Relaxed surfaces of InMnNi2 (Fm-3m)

Miller indices refer to the conventional cell with roughly a = 6.0 Å. A slab's termination, or an adsorbate's site, needn't be the most stable one. Unless it was free, the lattice is the bulk crystal's, which may come from another functional.

A (110) slab (5 In, 5 Mn and 10 Ni atoms, net moment 24.7 μB), relaxed in r2SCAN:
20
Lattice="4.2615 0 0 0 6.0266 0 0 0 22.8629" pbc="T T F"
In 0 0 6.866
Mn 0 3.013 7.183
Ni 2.131 1.394 7.345
Ni 2.131 4.633 7.345
Ni 0 1.451 9.249
Ni 0 4.576 9.249
In 2.131 3.013 9.311
Mn 2.131 0 9.353
In 0 0 11.431
Ni 2.131 1.52 11.431
Mn 0 3.013 11.431
Ni 2.131 4.507 11.431
Mn 2.131 0 13.51
Ni 0 1.451 13.614
In 2.131 3.013 13.552
Ni 0 4.576 13.614
Ni 2.131 1.394 15.518
Ni 2.131 4.633 15.518
Mn 0 3.013 15.68
In 0 0 15.997

A (331) slab (16 In, 16 Mn and 32 Ni atoms, net moment 78.7 μB), relaxed in r2SCAN:
64
Lattice="8.5229 0 0 2.1307 9.2876 0 0 0 25.4008" pbc="T T F"
Mn 4.274 2.744 7.354
In 6.424 9.058 7.522
In 2.137 9.197 7.654
Ni 2.235 1.212 7.834
Ni 6.329 1.227 7.836
Ni 4.271 7.924 8.363
Ni 8.549 7.868 8.376
Mn 2.177 6.39 8.542
Mn 6.369 6.378 8.569
In 2.034 3.48 8.983
In 6.502 3.486 9.004
Ni 4.267 4.835 8.98
Ni 8.535 5.068 9.034
Ni 8.529 1.88 9.526
Ni 4.267 1.908 9.625
Mn 2.136 0.48 10.04
Mn 6.395 0.48 10.032
Ni 2.148 8.337 10.268
Ni 6.383 8.361 10.253
In 4.271 6.831 10.641
In 8.519 6.904 10.708
Ni 2.13 5.329 10.914
Ni 6.4 5.319 10.955
Mn 4.266 3.887 11.313
Mn 8.524 3.88 11.263
Ni 2.147 2.486 11.577
Ni 6.381 2.478 11.597
In 8.531 1.013 12.007
In 4.257 0.98 12.056
Ni 4.247 8.792 12.383
Ni 8.539 8.854 12.4
Mn 2.138 7.326 12.704
Mn 6.385 7.339 12.697
Ni 8.507 5.811 13.001
Ni 4.276 5.872 13.018
In 2.135 4.397 13.345
In 6.385 4.364 13.394
Ni 4.245 2.891 13.824
Ni 8.534 2.899 13.804
Mn 2.126 1.49 14.088
Mn 6.391 1.497 14.138
Ni 8.515 0.058 14.446
Ni 4.262 0.048 14.486
In 8.527 7.76 14.693
In 4.251 7.833 14.76
Ni 2.14 6.304 15.148
Ni 6.375 6.328 15.133
Mn 4.256 4.897 15.361
Mn 8.52 4.897 15.369
Ni 2.125 3.469 15.776
Ni 6.386 3.497 15.875
Ni 6.38 0.309 16.367
Ni 2.125 0.542 16.421
In 4.358 1.897 16.418
In 8.413 1.891 16.397
Mn 2.154 8.287 16.832
Mn 6.346 8.275 16.859
Ni 4.252 6.741 17.038
Ni 8.497 6.797 17.024
Ni 8.586 4.15 17.565
Ni 4.157 4.165 17.566
In 6.386 5.467 17.747
In 2.099 5.607 17.879
Mn 2.118 2.633 18.047

A (221) slab (11 In, 11 Mn and 22 Ni atoms, net moment 53.8 μB), relaxed in r2SCAN:
44
Lattice="4.2615 0 0 0 12.7844 0 0 0 25.3888" pbc="T T F"
Ni 2.131 1.114 7.516
In 0 12.573 7.455
Mn 2.131 6.377 7.839
Ni 2.131 11.409 8.336
In 2.131 3.495 8.413
Ni 0 4.927 8.432
Mn 0 9.946 8.682
Ni 0 2.086 9.094
Ni 2.131 8.597 9.256
In 0 7.186 9.559
Mn 2.131 0.703 9.763
Ni 2.131 5.623 10.18
Ni 0 12.079 10.177
Mn 0 4.231 10.716
In 2.131 10.673 10.747
Ni 2.131 2.885 11.117
Ni 0 9.207 11.22
In 0 1.453 11.654
Mn 2.131 7.784 11.692
Ni 0 6.4 12.135
Ni 2.131 0.044 12.211
In 2.131 4.972 12.694
Mn 0 11.364 12.694
Ni 2.131 9.899 13.177
Ni 0 3.544 13.253
Mn 2.131 2.159 13.697
In 0 8.49 13.735
Ni 0 0.737 14.169
Ni 2.131 7.059 14.272
In 2.131 12.054 14.642
Mn 0 5.712 14.672
Ni 2.131 4.32 15.208
Ni 0 10.649 15.212
Mn 2.131 9.24 15.626
In 0 2.757 15.829
Ni 2.131 1.346 16.133
Ni 0 7.858 16.295
Mn 0 12.782 16.706
Ni 0 5.017 16.957
In 2.131 6.448 16.975
Ni 2.131 11.319 17.053
Mn 2.131 3.567 17.55
Ni 2.131 8.829 17.873
In 0 10.155 17.933

A (111) slab (3 In, 3 Mn and 6 Ni atoms, net moment 14.3 μB), relaxed in r2SCAN with the first 4 atoms held:
12
Lattice="4.2615 0 0 -2.1307 3.6905 0 0 0 23.9085" pbc="T T F"
Ni 0 0 10.649
In 0 2.46 11.519
Ni 2.131 1.23 12.389
Mn 0 0 13.259
Ni 2.131 1.23 7.557
In 0 0 7.904
Ni 0 2.46 8.879
Mn 2.131 1.23 9.851
Ni 0 2.46 14.106
In 2.131 1.23 15.106
Ni 0 0 15.743
Mn 0 2.46 16.624
